Relaxed point defects in YF3 (Pnma)

Each is one defect in a periodic cell, named by the atoms that it adds and removes. Nearby atoms may have rearranged, and its site needn't be the most stable one. Unless it was free, the lattice is the bulk crystal's, which may come from another functional.

One interstitial Cu atom (CuF72Y24, charge -2, atomic moments summing to 0.8 μB), loosely relaxed in r2SCAN:
97
Lattice="6.3779 -6.8623 4.3746 -6.3779 -6.8623 -4.3746 6.3779 0 -8.7491" pbc="T T T"
F 2.122 -6.317 -11.457
Y 2.34 -8.527 -10.701
F 1.918 -3.94 -9.965
F 1.044 -7.254 -9.329
Y 5.556 -8.598 -9.099
Y 5.594 -1.672 -9.055
F 3.327 -5.459 -8.91
Y 0.882 -5.151 -8.505
F 5.109 -10.832 -8.443
F 3.307 -8.578 -8.412
F -1.055 -6.409 -8.298
F 5.338 -3.869 -8.253
F 5.467 -6.519 -8.107
F 2.076 -10.732 -7.142
F 2.057 -6.478 -7.059
F 8.529 -6.391 -7.139
F 8.501 -3.822 -7.109
F 0.116 -8.56 -7.019
F 2.164 -4.006 -7.047
F 6.504 -1.692 -6.958
Y 3.954 -12.057 -6.927
Cu 6.405 -9.61 -6.766
Y 4.057 -5.19 -6.803
Y 2.318 -8.585 -6.328
F 6.083 -11.977 -6.175
Y 8.676 -8.587 -6.215
F -0.202 -5.14 -6.19
F 6.221 -4.987 -6.201
F -2.101 -7.303 -6.127
F 4.18 -2.989 -6.062
F 4.126 -0.433 -6.056
F 4.098 -9.93 -6.011
F 4.191 -7.303 -6.015
F 7.286 -7.05 -5.096
F -3.479 -5.371 -5.114
F 0.988 -9.848 -4.985
F 1.023 -3.001 -4.955
F -5.299 -7.29 -4.914
F 0.986 -7.271 -4.937
F 7.413 -2.933 -4.932
F 3.024 -12.035 -4.846
F 9.346 -5.156 -4.82
Y -0.873 -8.534 -4.685
F 3.012 -5.137 -4.749
Y 5.48 -1.685 -4.716
Y 5.47 -8.485 -4.476
Y 0.815 -12.011 -4.166
Y 0.774 -5.124 -4.14
Y 7.152 -5.07 -4.148
F 7.605 -9.137 -4.037
F -3.071 -8.518 -4.023
F 3.197 -8.542 -4.028
F 3.358 -1.735 -3.957
F -1.066 -10.699 -3.873
F 5.413 -10.686 -3.853
F 9.906 -8.481 -3.94
F -1.137 -6.363 -3.857
F 11.755 -6.425 -3.851
F 5.247 -6.298 -3.877
F 5.273 -3.791 -3.865
F -1.054 -3.834 -3.812
F 2.127 -13.326 -2.851
F 2.154 -10.707 -2.889
F 8.408 -6.448 -2.808
F 0.121 -8.476 -2.685
F 2.064 -6.378 -2.749
F 2.08 -3.821 -2.748
Y 4.004 -12.003 -2.574
F 0.149 -1.676 -2.59
Y 3.958 -5.094 -2.486
F 6.231 -8.42 -2.314
Y -2.371 -5.075 -2.309
Y 8.597 -8.621 -2.082
Y 2.325 -8.545 -1.966
Y 2.348 -1.669 -1.951
F -0.125 -12.055 -1.896
F -2.162 -9.815 -1.767
F -0.148 -5.142 -1.78
F 6.182 -5.117 -1.835
F -2.155 -7.281 -1.702
F 4.132 -7.222 -1.697
F 4.203 -2.989 -1.655
F 4.152 -9.868 -1.648
F -2.091 -2.934 -1.642
F 0.953 -9.913 -0.891
F 1.055 -7.295 -0.589
F 1.077 -2.988 -0.551
F 7.442 -7.29 -0.548
F 3.028 -5.091 -0.411
Y 5.463 -8.551 -0.235
Y 0.885 -11.88 0.197
Y 0.841 -5.138 0.269
F 3.327 -8.395 0.381
F 5.294 -6.39 0.459
F 2.635 -10.666 0.971
Y 4.023 -5.13 1.897
F 4.281 -7.228 2.698

One interstitial Cu atom (CuF72Y24, charge +2, atomic moments summing to 1 μB), loosely relaxed in r2SCAN:
97
Lattice="6.3779 -6.8623 4.3746 -6.3779 -6.8623 -4.3746 6.3779 0 -8.7491" pbc="T T T"
F 2.063 -6.374 -11.563
Y 2.312 -8.556 -10.747
F 1.081 -7.286 -9.289
Y 5.504 -8.466 -9.212
F 2.959 -5.117 -9.2
Y 5.542 -1.732 -9.024
F 3.415 -8.586 -8.334
Y 0.869 -5.237 -8.32
F 5.431 -13.249 -8.239
F 5.398 -10.729 -8.175
F -1.056 -6.449 -8.237
F 5.292 -6.417 -8.245
F 5.286 -3.862 -8.245
F 8.421 -10.671 -7.172
F 2.168 -10.741 -7.099
F 6.609 -8.524 -7.121
F 2.225 -6.458 -7.066
F 8.505 -6.391 -7.079
F 2.154 -3.85 -7.107
F 8.486 -3.844 -7.114
F 0.182 -8.554 -6.972
F 6.5 -1.715 -6.959
Y 3.921 -12.132 -6.91
Y 4.063 -5.147 -6.785
Cu 6.377 -10.282 -6.579
Y 2.386 -8.597 -6.299
Y 8.83 -8.433 -6.249
F -0.111 -5.181 -6.189
F 6.253 -5.127 -6.201
Y 2.369 -1.747 -6.231
F -2.147 -7.282 -6.081
F 4.249 -0.449 -6.083
F 6.144 -12.041 -6.039
F 4.332 -9.894 -5.986
F 4.31 -7.331 -5.97
F 4.266 -2.997 -6.048
F 7.354 -9.835 -4.982
F 1.066 -9.853 -4.928
F 1.07 -7.284 -4.922
F 7.321 -7.315 -4.922
F 1.058 -3.016 -4.88
F 7.466 -2.98 -4.915
F 3.058 -12.029 -4.789
F 9.449 -5.179 -4.762
F -3.242 -5.109 -4.792
F 3.048 -5.131 -4.753
Y -0.828 -8.545 -4.706
Y 5.565 -1.721 -4.652
Y 5.406 -8.475 -4.329
Y 0.83 -11.991 -4.161
Y 0.823 -5.159 -4.08
Y 7.209 -5.109 -4.135
F -3.053 -8.573 -4.033
F 3.236 -8.595 -3.991
F 9.68 -8.524 -4.024
F 3.334 -1.705 -4.027
F -1.062 -10.687 -3.907
F -1.074 -6.42 -3.863
F -1.071 -3.851 -3.857
F 5.334 -3.838 -3.87
F 5.383 -10.714 -3.813
F 5.301 -6.338 -3.836
F 2.099 -13.242 -2.662
F 2.123 -10.733 -2.703
F 8.447 -6.475 -2.735
F 2.144 -6.421 -2.707
F 2.122 -3.869 -2.701
F 0.106 -8.522 -2.596
F 0.122 -1.72 -2.571
Y 4.036 -12.006 -2.51
F 6.554 -8.569 -2.486
Y -2.39 -5.107 -2.486
Y 4.019 -5.108 -2.442
Y 2.356 -1.732 -1.968
F -0.181 -11.996 -1.923
Y 2.337 -8.56 -1.898
F -0.185 -5.15 -1.813
F 6.252 -5.122 -1.839
F -2.158 -9.854 -1.677
F 4.251 -9.832 -1.709
F 4.273 -7.324 -1.747
F -2.228 -7.245 -1.718
F -2.172 -2.963 -1.685
F 4.253 -2.972 -1.713
F 0.99 -9.851 -0.597
F 1.051 -7.253 -0.551
F 1.072 -0.503 -0.574
F 7.457 -7.299 -0.485
F 1.04 -3.003 -0.542
F 3.039 -5.136 -0.384
Y 5.542 -8.575 -0.25
Y 0.968 -12.09 -0.08
Y 0.809 -5.121 0.243
F 3.315 -8.537 0.38
F 5.296 -6.405 0.448
Y 4.005 -5.093 1.819
F 4.306 -7.228 2.697

One interstitial Cu atom (CuF144Y48, charge +1), loosely relaxed in r2SCAN:
193
Lattice="0 -13.7245 0 12.7558 -6.8623 0 0 -6.8623 13.1237" pbc="T T T"
Y 0.82 -12.018 0.248
Y 7.223 -5.158 0.27
Y 0.842 -5.149 0.263
F 9.725 -15.478 0.4
F 3.361 -15.441 0.368
F 5.312 -13.271 0.446
F 3.334 -8.593 0.377
F 9.707 -8.605 0.376
F 11.703 -20.178 0.511
F 11.698 -17.608 0.512
F 11.711 -13.303 0.539
F 5.426 -10.76 0.511
F 11.708 -10.733 0.531
F 5.324 -6.429 0.518
F 5.328 -3.862 0.509
F 8.583 -13.365 1.592
F 2.142 -13.295 1.644
F 8.459 -10.802 1.628
F 2.092 -10.712 1.646
F 8.538 -17.62 1.677
F 6.583 -15.499 1.74
F 8.514 -6.455 1.655
F 2.14 -6.419 1.659
F 2.153 -3.858 1.653
F 0.144 -8.578 1.804
F 6.517 -8.592 1.802
F 0.145 -1.73 1.796
Y 10.423 -18.919 1.907
Y 10.427 -12.02 1.939
Y 3.954 -11.942 1.857
Y 4.034 -5.141 1.914
Cu 6.593 -13.49 2.097
Y 2.358 -15.443 2.438
Y 8.718 -8.609 2.447
Y 8.828 -15.548 2.504
Y 2.345 -8.556 2.453
F 12.624 -18.894 2.556
F 12.624 -12.009 2.575
F 6.247 -5.15 2.563
F 10.68 -16.768 2.72
F 4.266 -16.711 2.721
F 10.639 -14.183 2.732
F 4.294 -14.145 2.701
F 10.592 -9.887 2.709
F 4.217 -9.839 2.686
F 4.249 -7.287 2.704
F 10.619 -7.329 2.699
F 6.01 -11.811 2.837
F 1.062 -14.165 3.832
F 1.07 -9.861 3.847
F 7.439 -7.308 3.846
F 1.063 -3.001 3.841
F 7.408 -16.733 3.852
F 7.461 -14.2 3.895
F 7.444 -9.863 3.883
F 1.063 -7.288 3.853
F 9.434 -18.875 3.984
F 3.055 -12.011 3.966
F 9.374 -12.026 3.987
F 3.056 -5.144 3.989
Y 11.953 -15.447 4.12
Y 5.535 -8.579 4.099
Y 11.922 -8.588 4.097
Y 5.494 -15.492 4.219
Y 7.229 -18.895 4.64
Y 0.843 -12.019 4.63
Y 0.846 -5.139 4.642
F 9.718 -15.479 4.751
F 3.311 -15.438 4.75
Y 7.208 -11.952 4.793
F 3.332 -8.573 4.754
F 9.717 -8.587 4.765
F 11.703 -20.16 4.88
F 5.32 -17.622 4.903
F 11.722 -17.593 4.904
F 5.35 -13.311 4.945
F 11.704 -13.291 4.896
F 11.695 -10.736 4.887
F 5.328 -6.439 4.892
F 5.305 -10.678 4.989
F 8.522 -20.154 6.043
F 2.14 -17.592 6.037
F 8.516 -17.594 6.038
F 2.136 -13.3 6.026
F 2.133 -10.735 6.03
F 2.135 -6.431 6.037
F 8.529 -13.299 6.062
F 8.542 -10.72 6.081
F 6.531 -15.463 6.212
F 0.147 -15.445 6.17
F 0.15 -8.579 6.183
F 6.532 -8.572 6.186
Y 4.023 -18.887 6.291
Y 10.42 -18.874 6.278
Y 4.002 -12.011 6.297
Y 10.434 -12.014 6.31
Y 2.346 -15.448 6.839
Y 2.358 -8.584 6.829
Y 8.748 -8.567 6.842
F 6.247 -18.881 6.924
F 12.624 -18.885 6.938
Y 8.752 -15.454 6.854
F 12.627 -12.01 6.939
F 6.252 -12.005 6.958
F 10.635 -21.014 7.085
F 4.253 -16.716 7.053
F 10.634 -16.732 7.081
F 4.245 -14.166 7.081
F 10.639 -14.17 7.076
F 4.224 -9.87 7.116
F 10.64 -9.859 7.088
F 4.248 -7.305 7.071
F 7.45 -21.022 8.238
F 1.055 -16.729 8.22
F 7.454 -16.727 8.242
F 1.065 -14.166 8.221
F 7.441 -14.16 8.232
F 1.07 -9.863 8.221
F 7.44 -9.86 8.23
F 1.061 -7.297 8.222
F 3.044 -18.876 8.365
F 9.44 -18.871 8.375
F 3.055 -12.025 8.365
F 9.433 -12.015 8.37
Y 11.927 -22.309 8.473
Y 5.542 -15.444 8.483
Y 11.936 -15.446 8.468
Y 5.543 -8.587 8.46
Y 0.825 -18.875 9.013
Y 7.218 -18.874 8.976
Y 0.851 -12.014 9.006
Y 7.22 -12.007 9.039
F 9.714 -22.292 9.131
F 3.333 -15.454 9.129
F 9.715 -15.45 9.115
F 3.331 -8.566 9.13
F 5.32 -20.16 9.238
F 5.309 -17.593 9.226
F 11.7 -24.455 9.267
F 11.717 -20.162 9.262
F 11.719 -17.593 9.253
F 5.328 -13.295 9.268
F 11.698 -13.297 9.261
F 5.329 -10.733 9.273
F 2.116 -20.153 10.409
F 8.502 -20.135 10.443
F 2.124 -17.588 10.4
F 2.137 -13.304 10.405
F 8.52 -13.284 10.411
F 2.134 -10.737 10.402
F 8.522 -10.726 10.41
F 8.495 -17.617 10.455
F 0.144 -15.44 10.548
F 6.521 -15.443 10.542
F 0.138 -8.584 10.544
F 6.515 -22.313 10.552
Y 3.995 -18.87 10.609
Y 10.438 -18.874 10.622
Y 4.023 -12.025 10.654
Y 10.413 -12.007 10.662
Y 8.753 -22.317 11.196
F 6.218 -18.856 11.209
Y 2.352 -15.449 11.206
Y 8.746 -15.415 11.175
Y 2.335 -8.583 11.186
F 12.615 -25.742 11.307
F 12.622 -18.878 11.311
F 6.239 -12.006 11.316
F 4.239 -21.021 11.426
F 10.625 -16.722 11.432
F 4.233 -9.873 11.43
F 10.633 -23.586 11.453
F 10.622 -21.022 11.461
F 4.252 -16.739 11.458
F 4.247 -14.168 11.453
F 10.629 -14.158 11.455
F 7.45 -23.597 12.586
F 7.426 -21.025 12.568
F 1.049 -16.732 12.585
F 7.461 -16.657 12.568
F 1.065 -14.163 12.601
F 7.429 -14.148 12.583
F 1.062 -9.867 12.591
F 1.059 -7.307 12.594
F 3.048 -18.851 12.727
F 9.521 -18.863 12.714
F 3.055 -12.012 12.73
F 9.43 -12.02 12.738
Y 5.534 -22.351 12.758
Y 11.92 -15.462 12.847
Y 11.928 -22.307 12.852
Y 5.533 -15.43 12.852
Y 7.343 -18.8 13.082

One interstitial Cu atom (CuF144Y48, atomic moments summing to 0.8 μB), relaxed in r2SCAN:
193
Lattice="0 -13.7245 0 12.7558 -6.8623 0 0 -6.8623 13.1237" pbc="T T T"
Y 0.817 -12.014 0.254
Y 0.846 -5.147 0.261
Y 7.213 -5.149 0.274
F 3.319 -15.452 0.363
F 9.738 -15.542 0.379
F 5.15 -13.327 0.368
F 3.324 -8.584 0.37
F 9.718 -8.576 0.379
F 11.695 -20.167 0.519
F 11.696 -17.603 0.515
F 11.73 -13.302 0.547
F 5.399 -10.749 0.506
F 11.725 -10.721 0.542
F 5.319 -6.428 0.527
F 5.32 -3.858 0.525
F 8.801 -13.425 1.503
F 2.125 -13.293 1.64
F 8.543 -10.756 1.622
F 2.089 -10.713 1.641
F 8.524 -17.611 1.679
F 2.133 -6.417 1.659
F 8.51 -6.444 1.66
F 2.142 -3.855 1.656
F 6.532 -15.452 1.803
Y 3.977 -11.963 1.835
F 0.145 -8.59 1.798
F 6.514 -8.585 1.815
F 0.145 -1.714 1.8
Y 10.41 -18.901 1.912
Y 4.027 -5.141 1.918
Y 10.449 -12.012 1.956
Cu 6.676 -13.251 2.157
Y 2.355 -15.428 2.446
Y 8.815 -15.508 2.48
Y 2.336 -8.554 2.451
Y 8.726 -8.603 2.451
F 12.611 -18.885 2.569
F 12.644 -12.003 2.585
F 6.24 -5.144 2.568
F 10.663 -16.764 2.729
F 4.247 -16.715 2.724
F 4.26 -14.149 2.723
F 10.624 -9.86 2.725
F 4.178 -9.796 2.686
F 4.238 -7.273 2.717
F 10.617 -7.308 2.713
F 10.695 -14.195 2.765
F 5.746 -11.679 3.079
F 1.06 -14.158 3.845
F 7.436 -7.301 3.849
F 1.062 -2.992 3.85
F 7.422 -16.736 3.853
F 7.468 -14.204 3.898
F 1.065 -9.859 3.853
F 7.453 -9.851 3.885
F 1.056 -7.29 3.857
F 9.431 -18.876 3.994
F 3.04 -11.999 3.984
F 9.408 -12.017 4.017
F 3.049 -5.139 3.996
Y 11.945 -15.452 4.135
Y 5.53 -8.582 4.103
Y 11.922 -8.576 4.106
Y 5.513 -15.473 4.172
Y 7.218 -18.889 4.644
Y 0.851 -12.013 4.637
Y 0.844 -5.14 4.654
F 9.716 -15.47 4.763
F 3.322 -15.44 4.769
Y 7.198 -11.944 4.777
F 3.325 -8.564 4.774
F 9.718 -8.576 4.775
F 11.705 -20.155 4.897
F 5.319 -17.607 4.902
F 11.717 -17.597 4.915
F 11.714 -13.288 4.921
F 11.703 -10.727 4.901
F 5.324 -6.434 4.897
F 5.355 -13.328 4.99
F 5.327 -10.598 5.128
F 8.519 -20.149 6.045
F 2.137 -17.588 6.044
F 8.513 -17.594 6.041
F 2.131 -13.295 6.04
F 2.125 -10.729 6.045
F 2.13 -6.424 6.044
F 8.519 -13.292 6.069
F 8.531 -10.709 6.085
F 6.521 -15.464 6.207
F 0.143 -15.439 6.179
F 0.143 -8.582 6.195
F 6.534 -8.533 6.203
Y 4.027 -18.884 6.293
Y 10.412 -18.873 6.291
Y 4.012 -12.003 6.3
Y 10.416 -12.009 6.304
Y 2.349 -15.442 6.844
Y 8.736 -15.446 6.845
Y 2.353 -8.576 6.842
Y 8.738 -8.56 6.849
F 6.244 -18.874 6.933
F 12.617 -12.001 6.949
F 12.616 -18.879 6.951
F 6.245 -12.021 6.995
F 10.63 -21.012 7.094
F 4.247 -16.718 7.064
F 10.625 -16.726 7.088
F 4.229 -14.159 7.109
F 10.628 -14.164 7.085
F 10.634 -9.854 7.093
F 4.241 -7.3 7.077
F 4.193 -9.865 7.168
F 7.449 -21.014 8.249
F 1.05 -16.724 8.221
F 7.443 -16.726 8.237
F 1.059 -14.161 8.226
F 7.438 -14.164 8.239
F 1.059 -9.861 8.232
F 7.432 -9.856 8.235
F 1.047 -7.292 8.222
F 3.038 -18.872 8.36
F 9.43 -18.869 8.373
F 3.049 -12.023 8.371
F 9.428 -12.007 8.375
Y 11.924 -22.302 8.48
Y 5.538 -15.439 8.484
Y 11.926 -15.439 8.476
Y 5.536 -8.576 8.476
Y 0.826 -18.872 9.016
Y 7.211 -18.87 9
Y 0.847 -12.015 9.015
Y 7.214 -12.008 9.043
F 9.711 -22.294 9.137
F 3.329 -15.453 9.133
F 9.711 -15.443 9.123
F 3.311 -8.561 9.132
F 5.311 -20.151 9.226
F 5.304 -17.585 9.232
F 11.699 -24.452 9.265
F 11.71 -20.159 9.271
F 11.711 -17.59 9.258
F 5.326 -13.297 9.283
F 11.693 -13.29 9.266
F 5.328 -10.729 9.286
F 2.104 -20.15 10.402
F 8.507 -20.133 10.443
F 2.124 -17.582 10.393
F 8.5 -17.593 10.436
F 2.137 -13.3 10.41
F 8.518 -13.284 10.413
F 2.131 -10.737 10.408
F 8.516 -10.724 10.418
F 6.519 -22.312 10.544
F 0.145 -15.436 10.546
F 6.522 -15.441 10.544
F 0.132 -8.58 10.544
Y 3.998 -18.877 10.622
Y 10.423 -18.866 10.631
Y 4.025 -12.02 10.663
Y 10.407 -12.006 10.663
Y 8.739 -22.316 11.209
F 6.204 -18.868 11.203
Y 2.357 -15.445 11.204
Y 8.742 -15.413 11.191
Y 2.335 -8.584 11.188
F 12.607 -25.734 11.308
F 12.619 -18.873 11.311
F 6.237 -12.006 11.325
F 10.639 -23.588 11.436
F 4.219 -21.05 11.371
F 10.632 -16.706 11.436
F 4.231 -9.876 11.447
F 10.617 -21.023 11.47
F 4.251 -16.734 11.456
F 4.249 -14.165 11.462
F 10.629 -14.148 11.456
F 7.431 -23.592 12.601
F 7.419 -21.043 12.564
F 1.043 -16.726 12.578
F 7.461 -16.636 12.588
F 1.065 -14.161 12.595
F 7.426 -14.136 12.588
F 1.053 -9.865 12.588
F 1.045 -7.3 12.586
F 2.999 -18.839 12.689
F 9.569 -18.831 12.7
F 3.053 -12.01 12.736
F 9.424 -12.009 12.739
Y 5.518 -22.313 12.795
Y 11.926 -22.305 12.848
Y 11.919 -15.448 12.849
Y 5.538 -15.441 12.863
Y 7.367 -18.825 13.106

One interstitial S atom (F72SY24, charge -2), loosely relaxed in r2SCAN:
97
Lattice="6.3779 -6.8623 4.3746 -6.3779 -6.8623 -4.3746 6.3779 0 -8.7491" pbc="T T T"
F 2.11 -6.319 -11.448
Y 2.313 -8.536 -10.704
F 2.112 -3.98 -9.927
F 1.039 -7.273 -9.315
Y 5.502 -8.566 -9.174
Y 5.624 -1.674 -9.034
F 3.34 -5.566 -8.879
F 5.124 -10.885 -8.522
Y 0.897 -5.132 -8.542
F 3.285 -8.584 -8.438
F -1.054 -6.407 -8.291
F 5.34 -3.866 -8.234
F 5.459 -6.496 -8.148
F 2.067 -10.725 -7.151
F 8.563 -6.394 -7.117
F 2.177 -4.004 -7.058
F 8.486 -3.83 -7.105
F 0.082 -8.576 -7.008
F 1.999 -6.465 -7.047
F 6.496 -1.697 -6.95
Y 3.991 -12.009 -6.9
S 6.489 -9.131 -6.885
Y 4.054 -5.194 -6.801
Y 2.282 -8.575 -6.349
F 6.136 -12.055 -6.185
Y 8.823 -8.588 -6.161
F -0.222 -5.124 -6.181
F 6.224 -5.045 -6.189
F -2.109 -7.299 -6.119
F 4.166 -2.976 -6.074
F 4.118 -0.442 -6.068
F 4.138 -7.295 -6.022
F 3.994 -9.925 -5.925
F -3.517 -5.361 -5.107
F 0.99 -9.846 -4.978
F 7.372 -7.085 -4.994
F 1.019 -2.997 -4.983
F -5.303 -7.265 -4.905
F 0.975 -7.284 -4.922
F 7.385 -2.946 -4.933
F 3.025 -12.047 -4.825
F 9.341 -5.151 -4.818
Y -0.885 -8.538 -4.683
F 3.003 -5.135 -4.749
Y 5.459 -1.682 -4.708
Y 5.461 -8.517 -4.56
Y 0.82 -12.012 -4.164
F 7.542 -9.258 -4.104
Y 0.762 -5.125 -4.142
Y 7.152 -5.089 -4.129
F -3.09 -8.522 -4.034
F 3.244 -8.508 -3.974
F 9.865 -8.502 -3.996
F 3.349 -1.737 -3.952
F -1.064 -10.701 -3.874
F 5.396 -10.697 -3.884
F -1.143 -6.366 -3.858
F 5.236 -6.349 -3.884
F 5.255 -3.815 -3.88
F 11.742 -6.448 -3.829
F -1.06 -3.835 -3.824
F 2.124 -13.331 -2.854
F 2.139 -10.694 -2.87
F 2.059 -6.383 -2.754
F 8.444 -6.423 -2.775
F 2.072 -3.821 -2.753
F 0.11 -8.498 -2.672
Y 3.998 -12.003 -2.562
F 0.171 -1.669 -2.601
Y 3.948 -5.108 -2.494
F 6.222 -8.407 -2.373
Y -2.388 -5.068 -2.294
Y 8.575 -8.616 -2.115
F -0.099 -12.046 -1.891
Y 2.323 -8.551 -1.949
Y 2.348 -1.668 -1.95
F -2.187 -9.808 -1.801
F -0.159 -5.144 -1.777
F 6.179 -5.125 -1.844
F -2.171 -7.289 -1.749
F 4.124 -7.222 -1.667
F 4.2 -2.996 -1.659
F -1.99 -2.934 -1.665
F 4.152 -9.866 -1.638
F 0.943 -9.89 -0.807
F 1.061 -7.283 -0.605
F 7.438 -7.297 -0.569
F 1.08 -2.985 -0.545
F 3.026 -5.089 -0.416
Y 5.479 -8.548 -0.252
Y 0.852 -11.882 0.248
Y 0.849 -5.159 0.276
F 3.369 -8.4 0.434
F 5.306 -6.388 0.468
F 2.598 -10.651 0.979
Y 4.035 -5.124 1.914
F 4.333 -7.22 2.715

One interstitial S atom (F72SY24), loosely relaxed in r2SCAN:
97
Lattice="6.3779 -6.8623 4.3746 -6.3779 -6.8623 -4.3746 6.3779 0 -8.7491" pbc="T T T"
F 2.196 -6.46 -11.535
Y 2.379 -8.572 -10.649
F 2.386 -4.838 -9.615
F 1.052 -7.252 -9.204
Y 5.577 -8.69 -9.096
S 3.748 -5.797 -8.954
Y 5.535 -1.73 -8.994
F 3.364 -8.634 -8.381
Y 0.684 -5.116 -8.298
F 5.34 -10.752 -8.194
F 5.439 -6.555 -8.203
F -1.132 -6.424 -8.183
F 5.479 -3.798 -8.032
F 8.504 -10.621 -7.288
F 2.139 -10.71 -7.086
F 8.499 -6.45 -7.116
F 2.22 -3.863 -7.087
F 8.495 -3.869 -7.103
F 6.521 -8.595 -6.972
F 0.126 -8.543 -6.937
F 2.005 -6.358 -6.873
F 6.552 -1.634 -6.919
Y 4.027 -11.993 -6.805
Y 4.139 -5.057 -6.5
Y 8.704 -8.589 -6.288
Y 2.322 -8.544 -6.293
Y 2.347 -1.687 -6.295
F 6.186 -12.014 -6.108
F 6.326 -5.2 -6.139
F -0.216 -5.081 -6.147
F 4.223 -9.832 -6.035
F -2.174 -7.287 -6.023
F 4.229 -7.271 -6.039
F 4.256 -2.905 -5.987
F 4.234 -0.406 -6.015
F 1.014 -9.861 -4.94
F 7.343 -9.811 -4.854
F -5.36 -7.3 -4.916
F 7.434 -7.289 -4.89
F 1.096 -2.998 -4.913
F 7.435 -2.98 -4.895
F 3.018 -12.008 -4.763
F 1.024 -7.314 -4.822
F -3.378 -5.151 -4.824
F 9.417 -5.179 -4.753
Y 5.519 -8.555 -4.657
Y -0.88 -8.571 -4.598
F 3.041 -5.111 -4.62
Y 5.562 -1.667 -4.622
Y 0.81 -11.986 -4.109
F -3.127 -8.645 -4.054
Y 0.847 -5.143 -4.075
Y 7.246 -5.137 -4.078
F 9.707 -8.585 -3.978
F 3.31 -8.548 -4.005
F -1.067 -6.362 -3.958
F 3.331 -1.694 -3.974
F 5.307 -6.395 -3.882
F 5.32 -3.868 -3.896
F -1.015 -3.801 -3.898
F -1.084 -10.73 -3.844
F 5.222 -10.696 -3.831
F 11.675 -6.44 -3.832
F 2.124 -10.709 -2.76
F 2.087 -13.283 -2.718
F 2.151 -6.411 -2.676
F 8.514 -6.422 -2.702
Y -2.351 -5.068 -2.688
F 2.138 -3.852 -2.678
F 0.233 -8.652 -2.624
F 6.504 -8.575 -2.562
F 0.136 -1.71 -2.6
Y 3.947 -12.004 -2.471
Y 4.043 -5.125 -2.428
F -1.942 -7.618 -1.992
Y 2.375 -8.57 -1.925
F -0.108 -5.145 -1.888
Y 2.339 -1.711 -1.921
F -0.164 -12.028 -1.798
F 6.247 -5.144 -1.824
F 4.273 -7.282 -1.692
F 4.277 -2.989 -1.686
F -2.16 -9.997 -1.62
F 4.219 -9.86 -1.649
F -2.144 -3.031 -1.643
F 1.044 -9.917 -0.608
F 1.067 -7.328 -0.558
F 1.034 -3.001 -0.565
F 7.436 -7.273 -0.538
F 3.063 -5.145 -0.381
Y 5.559 -8.547 -0.299
Y 0.876 -5.132 0.217
Y 0.8 -12.045 0.276
F 3.36 -8.541 0.384
F 5.318 -6.422 0.51
Y 4.005 -5.19 1.918
F 4.231 -7.322 2.72

One interstitial S atom (F72SY24, charge +2), relaxed in r2SCAN:
97
Lattice="6.3779 -6.8623 4.3746 -6.3779 -6.8623 -4.3746 6.3779 0 -8.7491" pbc="T T T"
F 1.93 -6.709 -11.722
Y 2.336 -8.718 -10.434
F 1.071 -7.28 -9.276
F 3.062 -5.143 -9.101
Y 5.568 -8.535 -9.035
Y 5.48 -1.701 -8.921
Y 0.874 -5.142 -8.476
F 3.33 -8.606 -8.359
F 5.334 -6.389 -8.28
F 5.226 -10.66 -8.208
F -1.063 -6.444 -8.219
F 5.338 -3.868 -8.233
F 8.645 -10.965 -7.13
F 2.13 -10.722 -7.087
F 2.163 -6.434 -7.093
F 8.526 -6.446 -7.104
F 2.133 -3.87 -7.074
F 6.539 -8.579 -6.975
F 8.528 -3.852 -7.034
F 0.136 -8.576 -6.902
F 6.511 -1.75 -6.865
Y 3.969 -12 -6.822
Y 4.047 -5.142 -6.814
Y 2.422 -8.582 -6.294
Y 8.736 -8.597 -6.325
Y 2.331 -1.72 -6.305
F 6.25 -12.012 -6.215
F -0.134 -5.119 -6.244
F 6.254 -5.138 -6.172
F 4.296 -7.296 -6.076
F 4.258 -9.863 -6.028
F 4.244 -2.99 -6.045
F 4.218 -0.429 -6.026
F -1.938 -7.044 -5.784
F 7.478 -9.883 -4.962
F 1.16 -9.923 -4.909
F 1.169 -7.333 -4.922
F 7.451 -7.297 -4.912
F 1.047 -2.994 -4.887
F 3.058 -11.98 -4.756
F 3.092 -5.146 -4.775
F 9.379 -5.134 -4.762
F 7.377 -3.026 -4.8
Y -0.62 -8.68 -4.665
Y 5.576 -8.547 -4.677
Y 5.509 -1.72 -4.641
S -3.192 -6.874 -4.368
Y 0.907 -5.16 -4.196
Y 0.818 -12.051 -4.083
Y 7.183 -5.178 -4.063
F 3.38 -8.588 -3.982
F 9.667 -8.578 -3.973
F 3.324 -1.715 -4.012
F -1.049 -10.749 -3.916
F 5.386 -10.698 -3.936
F -1.118 -3.994 -3.913
F 5.31 -6.427 -3.828
F 11.592 -6.392 -3.819
F 5.281 -3.841 -3.787
F -2.785 -8.564 -3.729
F -0.721 -6.534 -3.6
F 2.254 -13.317 -2.765
Y 4.051 -11.874 -2.674
F 2.111 -10.711 -2.729
F 2.166 -6.421 -2.735
F 8.47 -6.426 -2.668
F 2.143 -3.885 -2.747
F 6.506 -8.586 -2.574
F 0.013 -1.872 -2.644
F 0.174 -8.685 -2.547
Y 4.027 -5.123 -2.416
Y -2.114 -5.11 -2.228
Y 2.123 -1.751 -2.137
Y 2.356 -8.549 -1.924
F -0.169 -11.893 -1.824
F 6.227 -5.138 -1.77
F 4.231 -9.873 -1.704
F 0 -4.991 -1.726
F -2.103 -9.876 -1.639
F -2.253 -7.269 -1.607
F 4.235 -7.277 -1.634
F -2.137 -2.974 -1.621
F 4.121 -2.782 -1.613
F 0.716 -0.318 -0.778
F 2.783 -12.036 -0.64
F 1.058 -7.257 -0.559
F 1.058 -9.835 -0.452
F 7.427 -7.332 -0.47
F 3.067 -5.099 -0.355
F 1.126 -2.86 -0.45
Y 5.506 -8.612 -0.316
Y 0.623 -11.902 0.293
Y 0.88 -5.112 0.322
F 3.319 -8.625 0.367
F 5.328 -6.465 0.568
Y 4.028 -5.173 1.93
F 4.22 -7.302 2.743
